Relaxed structures from a DFT study of Ti on Hf's site in a stack of monoclinic HfO2(010) between TiN(001) electrodes

They can include metastable forms and reference structures, such as a clean host or a free molecule. Learned potentials proposed many of the starting structures, and made any amorphous part.

A periodic cell (Hf55N60O112Ti61, net moment 1 μB), relaxed in r2SCAN:
288
Lattice="10.59 0 0 3.6134 10.0883 0 0.1023 0.1834 29.9502" pbc="T T T"
Ti 7.379 0.652 0.039
Ti 3.295 1.378 0.02
N 10.066 4.468 0.001
Ti 8.029 4.888 0.018
N 5.962 5.296 0.024
N 12.422 6.148 0.025
Ti 6.286 7.396 0.022
Ti 8.653 9.088 -0.001
N 6.581 9.469 0.018
N 9.417 0.234 0.067
N 5.311 1.078 0.066
Ti 9.703 2.354 0.069
Ti 5.707 3.169 0.051
Ti 1.483 4.102 0.063
N 10.714 8.655 0.068
Ti 4.481 9.827 0.068
Ti 12.7 8.24 0.168
N 7.38 0.67 2.136
N 3.269 1.498 2.084
Ti 1.214 1.918 2.094
N 9.748 2.36 2.118
Ti 7.698 2.783 2.126
N 5.642 3.188 2.104
Ti 3.585 3.621 2.069
N 1.527 4.023 2.111
Ti 10.068 4.47 2.114
N 8.009 4.877 2.102
Ti 5.956 5.296 2.11
N 3.899 5.708 2.094
Ti 12.423 6.112 2.142
N 10.374 6.556 2.126
Ti 8.32 6.972 2.116
N 6.273 7.38 2.101
Ti 4.228 7.791 2.102
N 12.739 8.233 2.134
N 8.626 9.068 2.127
Ti 6.588 9.475 2.127
N 4.515 9.903 2.116
Ti 9.429 0.27 2.155
Ti 5.319 1.073 2.152
Ti 10.658 8.649 2.167
N 9.435 0.248 4.236
N 5.325 1.088 4.24
Ti 3.268 1.51 4.213
N 1.216 1.924 4.2
Ti 9.75 2.353 4.222
N 7.692 2.773 4.235
Ti 5.636 3.2 4.194
N 3.584 3.603 4.211
Ti 1.528 4.031 4.214
N 10.062 4.452 4.247
Ti 8.008 4.873 4.248
N 5.952 5.283 4.229
Ti 3.902 5.698 4.241
N 12.432 6.128 4.246
N 8.321 6.968 4.249
Ti 6.265 7.376 4.241
N 4.209 7.803 4.214
Ti 12.738 8.232 4.248
N 6.573 9.486 4.235
Ti 4.515 9.904 4.215
Ti 7.385 0.673 4.263
Ti 10.369 6.551 4.279
N 10.683 8.657 4.267
Ti 8.634 9.057 4.262
Ti 9.45 0.255 6.326
Ti 5.325 1.113 6.324
N 3.27 1.502 6.324
Ti 1.229 1.938 6.29
N 9.748 2.348 6.329
Ti 7.672 2.782 6.34
Ti 3.586 3.588 6.332
N 1.533 4.025 6.34
Ti 5.944 5.261 6.349
N 3.895 5.697 6.341
N 6.263 7.372 6.338
Ti 4.214 7.796 6.32
N 12.745 8.235 6.339
N 4.521 9.908 6.318
N 7.386 0.676 6.369
N 5.63 3.188 6.379
Ti 10.062 4.444 6.394
N 8 4.863 6.36
Ti 12.429 6.122 6.365
N 10.378 6.549 6.362
Ti 8.326 6.958 6.395
Ti 10.673 8.657 6.394
N 8.63 9.08 6.356
Ti 6.579 9.483 6.355
Ti 7.393 0.79 8.425
Ti 3.254 1.518 8.396
N 1.228 1.928 8.366
Ti 9.803 2.282 8.385
Ti 1.555 3.982 8.396
Ti 7.931 4.767 8.416
Ti 3.906 5.69 8.406
Ti 10.418 6.533 8.388
Ti 6.197 7.352 8.386
N 4.211 7.803 8.398
Ti 12.822 8.284 8.38
Ti 8.614 9.165 8.377
Ti 4.513 9.923 8.375
N 9.465 0.25 8.471
N 5.33 1.095 8.454
N 7.67 2.775 8.456
N 3.551 3.583 8.455
N 5.937 5.263 8.547
N 12.439 6.16 8.55
N 8.349 6.959 8.548
N 6.572 9.458 8.534
Ti 5.57 3.151 8.648
N 10.055 4.433 8.585
N 10.67 8.681 8.553
O 3.209 1.322 10.441
O 7.72 0.636 10.543
O 9.93 2.25 10.474
O 3.856 5.66 10.49
O 6.383 7.312 10.504
O 4.511 9.89 10.455
O 5.228 3.348 10.611
O 12.11 4.239 10.6
O 7.987 4.919 10.589
O 12.651 8.346 10.559
O 10.443 6.572 10.671
Hf 8.338 6.894 10.724
Hf 10.648 8.949 10.723
O 8.58 8.98 10.695
Hf 10.013 4.148 10.785
Hf 6.416 9.49 10.776
Hf 12.63 6.302 10.88
Hf 9.705 0.333 11.179
Hf 5.7 5.243 11.3
Hf 3.211 3.029 11.407
O 5.268 6.681 12.624
O 1.659 2.659 12.695
O 9.703 4.203 12.801
O 4.129 4.283 12.819
O 10.976 8.986 12.778
O 6.292 9.348 12.826
O 9.318 1.395 12.922
O 4.179 1.725 12.892
O 6.754 4.282 12.895
O 12.572 6.155 12.857
O 8.527 6.824 12.85
O 3.341 9.116 12.86
Hf 4.805 8.077 13.818
Hf 10.726 2.731 13.873
Hf 5.438 3.031 13.895
Hf 9.905 7.821 14.017
Hf 8.234 5.022 14.15
Hf 3.744 0.283 14.274
Hf 2.891 5.19 14.328
Hf 12.702 9.975 14.306
O 5.563 1.189 14.882
O 9.972 6.11 14.939
O 10.758 1.037 14.979
O 4.484 6.278 15.027
O 1.493 3.819 15.217
O 8.589 8.844 15.159
O 4.199 3.738 15.395
O 9.429 3.711 15.37
O 6.829 3.772 15.351
O 11.249 8.752 15.373
O 5.988 8.894 15.354
O 3.325 8.731 15.473
O 7.287 6.264 15.577
O 8.178 1.147 15.708
O 2.816 1.266 15.684
O 12.558 6.227 15.798
Hf 6.471 0.157 16.4
Hf 5.591 5.196 16.391
Hf 1.112 0.112 16.506
Hf 10.884 5.099 16.474
Hf 7.319 7.921 16.817
Hf 2.846 2.924 16.909
Hf 8.192 2.882 16.866
Hf 12.622 7.908 16.927
O 6.447 1.839 17.515
O 1.127 1.89 17.509
O 5.635 6.902 17.515
O 10.865 6.87 17.538
O 8.751 9.306 17.779
O 9.596 4.25 17.901
O 1.675 4.329 17.936
O 4.317 4.3 17.889
O 3.47 9.33 17.95
O 6.952 4.296 17.956
O 6.126 9.336 17.962
O 11.396 9.333 17.99
O 3.805 1.845 18.318
O 9.079 1.821 18.334
O 8.244 6.87 18.301
O 2.958 6.875 18.379
Ti 10.775 2.849 19.013
Hf 5.548 2.919 19.002
Hf 4.69 7.923 19.037
Hf 9.96 7.939 18.994
Hf 8.269 5.107 19.431
Hf 7.398 10.201 19.423
Hf 9.079 0.14 19.452
Hf 2.942 5.115 19.453
O 5.536 1.163 20.093
O 10.79 1.212 20.119
O 4.687 6.186 20.105
O 9.965 6.218 20.11
O 1.561 3.745 20.473
O 6.84 3.737 20.471
O 5.959 8.818 20.46
O 8.605 8.819 20.528
O 11.247 8.804 20.496
O 9.464 3.748 20.574
O 4.206 3.75 20.565
O 3.323 8.815 20.56
O 2.894 1.146 20.913
O 7.308 6.201 20.879
O 12.638 6.208 20.926
O 8.162 1.153 20.975
Hf 10.903 5.113 21.527
Hf 6.427 0.132 21.599
Hf 1.114 0.174 21.565
Hf 5.626 5.14 21.584
Hf 2.895 2.864 22.016
Hf 7.315 7.915 21.977
Hf 12.618 7.938 22.005
Hf 8.241 2.867 22.09
O 1.172 1.867 22.698
O 10.936 6.823 22.737
O 5.586 6.884 22.695
O 6.465 1.799 22.821
O 9.622 4.351 23.039
O 3.449 9.41 23.046
O 1.755 4.264 23.101
O 4.326 4.287 23.098
O 6.952 4.25 23.096
O 6.131 9.341 23.066
O 8.737 9.344 23.08
O 11.406 9.306 23.115
O 8.252 6.867 23.43
O 9.281 1.835 23.543
O 3.746 1.838 23.602
O 2.962 6.971 23.576
Hf 9.953 7.9 24.145
Hf 4.714 8.114 24.128
Hf 5.47 2.899 24.249
Hf 10.894 3.047 24.193
Hf 3.005 5.218 24.523
Hf 8.187 5.146 24.571
Hf 7.355 10.079 24.606
Hf 12.618 10.108 24.628
O 5.206 1.254 25.525
O 11.876 4.816 25.469
O 4.75 6.575 25.52
O 0.928 1.856 25.643
O 9.377 3.776 25.632
O 6.805 3.924 25.597
O 9.626 6.348 25.576
O 8.566 8.722 25.592
O 11.155 8.88 25.562
O 5.868 9.068 25.609
O 4.147 3.982 25.723
O 3.303 8.874 25.678
O 7.976 1.349 25.759
Hf 10.009 10.149 26.612
Hf 6.032 5.434 26.9
Hf 10.534 4.868 27.026
Hf 7.919 2.864 27.196
Hf 8.496 7.271 27.212
Hf 4.587 8.149 27.168
Hf 1.163 1.829 27.617
O 8.128 5.066 27.736
O 3.19 1.82 27.812
Hf 3.721 3.75 27.757
O 6.444 7.362 27.752
O 9.879 2.795 27.889
O 5.838 3.516 27.89
O 1.643 4.034 27.888
O 4.126 5.932 27.853
O 10.384 6.651 27.932
O 4.502 9.988 27.941
O 8.913 9.155 27.986
O 7.337 1.082 28.056
N 4.286 7.993 29.789
N 1.29 2.064 29.898
N 7.809 2.974 29.907
N 3.693 3.792 29.886
Ti 3.998 5.985 29.94
Ti 10.498 6.751 29.935
N 8.423 7.154 29.885

A periodic cell (Hf55N60O112Ti61, net moment 0.9 μB), relaxed in r2SCAN:
288
Lattice="10.59 0 0 3.6134 10.0883 0 0.1023 0.1834 29.9502" pbc="T T T"
Ti 7.38 0.653 0.039
Ti 3.296 1.378 0.02
N 10.066 4.468 0
Ti 8.029 4.888 0.019
N 5.962 5.296 0.023
N 12.423 6.148 0.025
Ti 6.286 7.396 0.022
Ti 8.654 9.088 -0.001
N 6.582 9.469 0.018
N 9.417 0.234 0.066
N 5.311 1.079 0.066
Ti 9.704 2.354 0.069
Ti 5.707 3.169 0.051
Ti 1.483 4.103 0.063
N 10.714 8.655 0.068
Ti 4.481 9.827 0.067
Ti 12.7 8.24 0.168
N 7.38 0.67 2.136
N 3.27 1.498 2.083
Ti 1.214 1.918 2.094
N 9.749 2.36 2.118
Ti 7.699 2.783 2.126
N 5.642 3.188 2.104
Ti 3.585 3.621 2.07
N 1.527 4.023 2.111
Ti 10.069 4.47 2.115
N 8.009 4.877 2.103
Ti 5.956 5.296 2.111
N 3.899 5.708 2.094
Ti 12.423 6.112 2.142
N 10.374 6.556 2.126
Ti 8.32 6.973 2.116
N 6.274 7.381 2.102
Ti 4.228 7.791 2.1
N 12.739 8.232 2.133
N 8.627 9.068 2.128
Ti 6.589 9.475 2.127
N 4.516 9.903 2.115
Ti 9.43 0.27 2.155
Ti 5.32 1.073 2.152
Ti 10.658 8.649 2.167
N 9.436 0.248 4.236
N 5.325 1.089 4.239
Ti 3.269 1.51 4.213
N 1.217 1.924 4.2
Ti 9.75 2.353 4.222
N 7.693 2.774 4.235
Ti 5.636 3.2 4.195
N 3.585 3.603 4.211
Ti 1.529 4.032 4.214
N 10.062 4.452 4.247
Ti 8.009 4.873 4.248
N 5.953 5.284 4.229
Ti 3.903 5.698 4.24
N 12.432 6.128 4.246
N 8.321 6.968 4.249
Ti 6.266 7.376 4.241
N 4.21 7.803 4.213
Ti 12.739 8.232 4.248
N 6.574 9.487 4.235
Ti 4.516 9.904 4.215
Ti 7.386 0.673 4.263
Ti 10.37 6.551 4.279
N 10.684 8.657 4.267
Ti 8.634 9.057 4.262
Ti 9.451 0.255 6.326
Ti 5.326 1.113 6.324
N 3.271 1.502 6.324
Ti 1.23 1.938 6.29
N 9.749 2.348 6.329
Ti 7.673 2.782 6.339
Ti 3.586 3.589 6.332
N 1.533 4.026 6.34
Ti 5.945 5.262 6.349
N 3.896 5.697 6.341
N 6.264 7.373 6.338
Ti 4.214 7.796 6.319
N 12.746 8.236 6.339
N 4.521 9.908 6.317
N 7.386 0.676 6.369
N 5.63 3.188 6.378
Ti 10.063 4.445 6.393
N 8 4.863 6.36
Ti 12.429 6.123 6.365
N 10.379 6.549 6.362
Ti 8.327 6.958 6.395
Ti 10.674 8.657 6.394
N 8.631 9.08 6.356
Ti 6.579 9.483 6.354
Ti 7.394 0.791 8.425
Ti 3.255 1.518 8.396
N 1.229 1.928 8.366
Ti 9.803 2.282 8.385
Ti 1.558 3.982 8.396
Ti 7.931 4.767 8.416
Ti 3.907 5.691 8.406
Ti 10.419 6.533 8.388
Ti 6.198 7.352 8.385
N 4.212 7.804 8.397
Ti 12.822 8.285 8.379
Ti 8.615 9.166 8.376
Ti 4.514 9.923 8.375
N 9.466 0.251 8.471
N 5.33 1.095 8.455
N 7.671 2.775 8.456
N 3.551 3.584 8.454
N 5.937 5.263 8.547
N 12.44 6.16 8.55
N 8.35 6.959 8.548
N 6.573 9.458 8.534
Ti 5.57 3.151 8.643
N 10.056 4.433 8.585
N 10.671 8.681 8.552
O 3.21 1.321 10.44
O 7.721 0.636 10.543
O 9.931 2.25 10.474
O 3.857 5.664 10.488
O 6.384 7.313 10.502
O 4.512 9.889 10.454
O 5.225 3.35 10.612
O 12.111 4.239 10.601
O 7.988 4.918 10.588
O 12.651 8.346 10.559
O 10.444 6.572 10.671
Hf 8.338 6.894 10.723
Hf 10.649 8.95 10.723
O 8.581 8.98 10.695
Hf 10.014 4.148 10.786
Hf 6.416 9.489 10.777
Hf 12.631 6.302 10.879
Hf 9.706 0.333 11.18
Hf 5.701 5.241 11.297
Hf 3.211 3.026 11.409
O 5.265 6.682 12.62
O 1.657 2.657 12.694
O 9.703 4.203 12.801
O 4.128 4.281 12.82
O 10.976 8.986 12.777
O 6.293 9.347 12.825
O 9.318 1.394 12.922
O 4.178 1.724 12.893
O 6.753 4.284 12.897
O 12.573 6.155 12.858
O 8.527 6.823 12.851
O 3.342 9.115 12.861
Hf 4.806 8.075 13.817
Hf 10.725 2.731 13.874
Hf 5.438 3.031 13.895
Hf 9.905 7.82 14.016
Hf 8.235 5.022 14.15
Hf 3.744 0.282 14.275
Hf 2.891 5.19 14.327
Hf 12.703 9.974 14.306
O 5.564 1.188 14.881
O 9.974 6.109 14.937
O 10.758 1.036 14.979
O 4.485 6.277 15.026
O 1.493 3.818 15.216
O 8.59 8.843 15.16
O 4.199 3.738 15.395
O 9.429 3.711 15.37
O 6.829 3.771 15.351
O 11.25 8.751 15.372
O 5.988 8.893 15.354
O 3.326 8.73 15.474
O 7.288 6.263 15.577
O 8.178 1.146 15.708
O 2.816 1.265 15.685
O 12.56 6.225 15.801
Hf 6.471 0.156 16.4
Hf 5.591 5.196 16.391
Hf 1.112 0.11 16.506
Hf 10.885 5.099 16.474
Hf 7.319 7.921 16.817
Hf 2.846 2.923 16.909
Hf 8.191 2.882 16.866
Hf 12.622 7.908 16.927
O 6.446 1.838 17.515
O 1.127 1.889 17.51
O 5.635 6.902 17.514
O 10.864 6.87 17.537
O 8.752 9.306 17.78
O 1.674 4.326 17.937
O 4.316 4.299 17.889
O 9.595 4.251 17.901
O 6.951 4.295 17.956
O 3.471 9.33 17.95
O 6.126 9.335 17.962
O 11.397 9.333 17.99
O 3.804 1.845 18.319
O 9.079 1.824 18.337
O 8.243 6.87 18.302
O 2.957 6.875 18.381
Hf 5.547 2.918 19.002
Ti 10.775 2.851 19.011
Hf 4.69 7.922 19.038
Hf 9.96 7.938 18.994
Hf 8.269 5.106 19.432
Hf 7.399 10.201 19.423
Hf 9.081 0.14 19.452
Hf 2.941 5.115 19.453
O 5.536 1.162 20.093
O 10.791 1.208 20.118
O 4.689 6.185 20.104
O 9.966 6.216 20.109
O 1.559 3.742 20.471
O 6.84 3.737 20.471
O 5.96 8.817 20.459
O 8.606 8.819 20.528
O 11.248 8.802 20.497
O 4.205 3.75 20.564
O 9.464 3.746 20.572
O 3.324 8.812 20.561
O 2.895 1.145 20.913
O 7.309 6.2 20.88
O 12.64 6.206 20.928
O 8.162 1.152 20.975
Hf 10.903 5.111 21.527
Hf 1.115 0.172 21.565
Hf 5.626 5.139 21.585
Hf 10.042 10.219 21.599
Hf 2.895 2.863 22.016
Hf 7.316 7.914 21.977
Hf 12.619 7.936 22.005
Hf 8.241 2.865 22.09
O 1.172 1.866 22.697
O 10.936 6.822 22.737
O 5.585 6.883 22.695
O 6.465 1.798 22.821
O 9.621 4.349 23.038
O 3.449 9.409 23.047
O 6.952 4.249 23.096
O 1.755 4.263 23.1
O 4.326 4.286 23.097
O 6.132 9.339 23.067
O 8.737 9.343 23.08
O 11.407 9.305 23.115
O 8.252 6.866 23.431
O 9.281 1.833 23.543
O 3.746 1.838 23.602
O 2.961 6.971 23.578
Hf 9.953 7.899 24.144
Hf 4.715 8.113 24.13
Hf 5.47 2.899 24.248
Hf 10.893 3.045 24.193
Hf 3.004 5.217 24.522
Hf 8.187 5.146 24.572
Hf 7.355 10.079 24.607
Hf 12.619 10.106 24.629
O 5.206 1.254 25.526
O 11.875 4.815 25.468
O 4.752 6.574 25.522
O 0.928 1.856 25.643
O 9.377 3.776 25.632
O 6.804 3.925 25.597
O 9.625 6.348 25.576
O 8.567 8.722 25.592
O 11.154 8.879 25.562
O 5.869 9.069 25.609
O 4.146 3.982 25.722
O 3.304 8.873 25.68
O 7.976 1.348 25.76
Hf 10.009 10.149 26.611
Hf 6.033 5.435 26.899
Hf 10.533 4.868 27.026
Hf 7.919 2.864 27.196
Hf 8.497 7.272 27.212
Hf 4.587 8.146 27.172
Hf 1.163 1.829 27.617
O 8.129 5.066 27.734
O 3.19 1.821 27.812
Hf 3.721 3.75 27.757
O 6.444 7.362 27.751
O 9.879 2.795 27.889
O 5.838 3.516 27.891
O 1.643 4.034 27.888
O 4.126 5.933 27.853
O 10.384 6.651 27.931
O 4.504 9.988 27.941
O 8.915 9.155 27.986
O 7.336 1.083 28.056
N 4.287 7.993 29.787
N 1.29 2.064 29.898
N 7.81 2.974 29.907
N 3.693 3.792 29.887
Ti 3.999 5.984 29.94
Ti 10.498 6.75 29.934
N 8.423 7.154 29.885

A periodic cell (Hf55N60O112Ti61, net moment 1 μB), relaxed in r2SCAN:
288
Lattice="10.59 0 0 3.6134 10.0883 0 0.1023 0.1834 29.9502" pbc="T T T"
Ti 7.378 0.652 0.039
Ti 3.294 1.378 0.02
N 10.064 4.468 0.001
Ti 8.028 4.887 0.018
N 5.96 5.295 0.024
N 12.421 6.148 0.025
Ti 6.285 7.396 0.021
Ti 8.652 9.088 -0.001
N 6.58 9.469 0.018
N 9.416 0.234 0.066
N 5.309 1.078 0.066
Ti 9.702 2.354 0.069
Ti 5.705 3.169 0.051
Ti 1.482 4.102 0.063
N 10.713 8.655 0.068
Ti 4.48 9.827 0.067
Ti 12.699 8.24 0.168
N 7.379 0.67 2.136
N 3.268 1.498 2.083
Ti 1.213 1.918 2.094
N 9.747 2.36 2.118
Ti 7.697 2.782 2.126
N 5.641 3.188 2.104
Ti 3.584 3.62 2.069
N 1.526 4.023 2.11
Ti 10.068 4.47 2.115
N 8.008 4.877 2.102
Ti 5.955 5.296 2.11
N 3.898 5.708 2.094
Ti 12.422 6.112 2.142
N 10.373 6.556 2.126
Ti 8.319 6.972 2.115
N 6.272 7.38 2.101
Ti 4.227 7.791 2.102
N 12.738 8.232 2.134
N 8.625 9.068 2.127
Ti 6.587 9.475 2.127
N 4.514 9.903 2.116
Ti 9.428 0.27 2.155
Ti 5.319 1.073 2.152
Ti 10.657 8.649 2.167
N 9.435 0.248 4.236
N 5.324 1.088 4.239
Ti 3.268 1.51 4.213
N 1.216 1.924 4.2
Ti 9.749 2.353 4.222
N 7.692 2.774 4.235
Ti 5.635 3.2 4.194
N 3.584 3.603 4.211
Ti 1.527 4.031 4.214
N 10.061 4.452 4.247
Ti 8.008 4.873 4.248
N 5.952 5.283 4.229
Ti 3.902 5.698 4.241
N 12.431 6.128 4.246
N 8.32 6.968 4.249
Ti 6.264 7.376 4.241
N 4.209 7.803 4.213
Ti 12.738 8.232 4.248
N 6.573 9.487 4.235
Ti 4.515 9.904 4.215
Ti 7.385 0.673 4.263
Ti 10.368 6.551 4.28
N 10.682 8.657 4.267
Ti 8.633 9.057 4.262
Ti 9.45 0.255 6.326
Ti 5.325 1.113 6.324
N 3.27 1.502 6.324
Ti 1.229 1.938 6.291
N 9.748 2.348 6.329
Ti 7.671 2.782 6.339
Ti 3.586 3.589 6.332
N 1.533 4.025 6.34
Ti 5.944 5.261 6.349
N 3.895 5.697 6.341
N 6.263 7.373 6.338
Ti 4.214 7.796 6.32
N 12.745 8.235 6.339
N 4.521 9.908 6.318
N 7.386 0.676 6.369
N 5.629 3.188 6.379
Ti 10.062 4.444 6.393
N 7.999 4.863 6.361
Ti 12.428 6.122 6.365
N 10.378 6.549 6.362
Ti 8.326 6.958 6.395
Ti 10.673 8.657 6.394
N 8.63 9.08 6.356
Ti 6.578 9.483 6.354
Ti 7.394 0.791 8.425
Ti 3.254 1.518 8.396
N 1.228 1.928 8.366
Ti 9.803 2.281 8.385
Ti 1.556 3.982 8.396
Ti 7.93 4.767 8.416
Ti 3.906 5.69 8.405
Ti 10.418 6.533 8.388
Ti 6.197 7.352 8.386
N 4.211 7.804 8.398
Ti 12.822 8.285 8.38
Ti 8.614 9.165 8.376
Ti 4.513 9.923 8.375
N 9.465 0.25 8.471
N 5.33 1.095 8.455
N 7.671 2.775 8.456
N 3.551 3.583 8.456
N 5.937 5.263 8.547
N 12.439 6.16 8.55
N 8.349 6.959 8.549
N 6.572 9.458 8.534
Ti 5.57 3.151 8.648
N 10.056 4.434 8.585
N 10.67 8.681 8.552
O 3.21 1.322 10.441
O 7.722 0.637 10.544
O 9.931 2.25 10.475
O 3.855 5.661 10.489
O 6.384 7.313 10.503
O 4.511 9.891 10.456
O 5.229 3.35 10.611
O 12.11 4.239 10.601
O 7.988 4.919 10.589
O 12.651 8.347 10.56
O 10.443 6.573 10.671
Hf 8.338 6.895 10.726
O 8.58 8.981 10.694
Hf 10.649 8.95 10.723
Hf 10.013 4.148 10.785
Hf 6.416 9.49 10.777
Hf 12.63 6.302 10.88
Hf 9.705 0.333 11.182
Hf 5.699 5.245 11.3
Hf 3.213 3.03 11.406
O 5.267 6.686 12.621
O 1.664 2.661 12.697
O 9.707 4.204 12.8
O 4.132 4.284 12.819
O 10.975 8.986 12.776
O 6.295 9.35 12.826
O 9.322 1.397 12.926
O 4.185 1.725 12.892
O 6.756 4.287 12.897
O 12.574 6.155 12.857
O 8.53 6.826 12.851
O 3.343 9.12 12.863
Hf 4.807 8.078 13.819
Hf 10.73 2.733 13.874
Hf 5.442 3.032 13.894
Hf 9.909 7.823 14.018
Hf 8.239 5.024 14.149
Hf 3.751 0.282 14.273
Hf 2.892 5.19 14.328
Hf 12.71 9.98 14.314
O 5.574 1.19 14.882
O 9.977 6.11 14.937
O 10.764 1.042 14.988
O 4.486 6.278 15.023
O 1.496 3.816 15.22
O 8.593 8.844 15.16
O 4.204 3.739 15.392
O 9.433 3.71 15.367
O 6.834 3.772 15.353
O 11.254 8.758 15.373
O 5.992 8.894 15.354
O 3.329 8.729 15.471
O 7.291 6.262 15.579
O 8.193 1.151 15.726
O 2.824 1.265 15.682
O 12.562 6.224 15.803
Hf 6.478 0.162 16.405
Hf 5.591 5.199 16.391
Hf 1.123 0.112 16.511
Hf 10.883 5.099 16.475
Hf 7.323 7.922 16.817
Hf 2.851 2.921 16.905
Hf 8.192 2.898 16.869
Hf 12.624 7.911 16.926
O 6.457 1.843 17.522
O 1.159 1.869 17.538
O 5.632 6.904 17.511
O 10.865 6.875 17.537
O 8.757 9.31 17.779
O 1.665 4.313 17.94
O 4.309 4.301 17.885
O 9.566 4.289 17.889
O 3.47 9.328 17.945
O 6.94 4.301 17.959
O 6.133 9.33 17.963
O 11.403 9.34 17.991
O 3.815 1.845 18.315
O 8.238 6.881 18.31
O 9.088 1.865 18.368
O 2.955 6.874 18.379
Hf 5.545 2.921 19.003
Ti 10.772 2.868 19.004
Hf 4.69 7.922 19.037
Hf 9.962 7.942 18.995
Hf 2.938 5.117 19.45
Hf 8.263 5.112 19.432
Hf 7.399 10.202 19.423
Hf 9.089 0.142 19.457
O 5.536 1.164 20.095
O 10.803 1.175 20.098
O 4.688 6.182 20.1
O 9.964 6.218 20.11
O 1.544 3.74 20.448
O 6.835 3.738 20.474
O 5.959 8.815 20.459
O 8.606 8.821 20.53
O 11.248 8.803 20.497
O 9.458 3.747 20.569
O 4.195 3.751 20.564
O 3.318 8.798 20.56
O 2.894 1.145 20.911
O 7.305 6.202 20.884
O 12.638 6.2 20.932
O 8.163 1.152 20.977
Hf 10.898 5.112 21.527
Hf 1.11 0.171 21.557
Hf 5.622 5.141 21.585
Hf 10.04 10.219 21.599
Hf 2.89 2.859 22.016
Hf 7.313 7.917 21.977
Hf 12.615 7.935 22.005
Hf 8.237 2.867 22.089
O 1.166 1.867 22.692
O 10.929 6.822 22.735
O 5.58 6.884 22.695
O 6.462 1.799 22.821
O 9.618 4.35 23.037
O 3.444 9.408 23.044
O 1.751 4.263 23.092
O 4.323 4.286 23.098
O 6.948 4.251 23.097
O 6.13 9.339 23.069
O 8.735 9.345 23.081
O 11.403 9.304 23.116
O 8.247 6.868 23.433
O 9.277 1.835 23.543
O 3.742 1.839 23.6
O 2.956 6.97 23.579
Hf 9.95 7.9 24.145
Hf 4.711 8.115 24.128
Hf 5.468 2.899 24.248
Hf 10.89 3.044 24.191
Hf 3.002 5.215 24.52
Hf 8.183 5.146 24.571
Hf 7.352 10.078 24.606
Hf 12.616 10.107 24.627
O 5.203 1.254 25.524
O 11.872 4.809 25.463
O 4.748 6.574 25.52
O 0.924 1.854 25.641
O 9.374 3.775 25.631
O 6.801 3.924 25.597
O 9.624 6.347 25.576
O 8.563 8.721 25.593
O 11.152 8.88 25.562
O 5.865 9.067 25.61
O 4.144 3.982 25.723
O 3.301 8.874 25.678
O 7.972 1.349 25.759
Hf 10.006 10.15 26.611
Hf 6.03 5.434 26.899
Hf 10.531 4.867 27.024
Hf 7.917 2.864 27.195
Hf 8.495 7.27 27.213
Hf 4.585 8.149 27.167
Hf 1.161 1.829 27.616
O 8.127 5.065 27.735
O 3.188 1.82 27.811
Hf 3.72 3.75 27.757
O 6.442 7.361 27.752
O 9.878 2.796 27.888
O 5.837 3.516 27.89
O 1.642 4.035 27.886
O 4.124 5.932 27.853
O 10.383 6.649 27.931
O 4.501 9.988 27.941
O 8.912 9.155 27.986
O 7.335 1.082 28.055
N 4.285 7.993 29.79
N 1.289 2.064 29.897
N 7.808 2.973 29.907
N 3.692 3.792 29.886
Ti 3.997 5.984 29.94
Ti 10.497 6.75 29.934
N 8.422 7.154 29.885
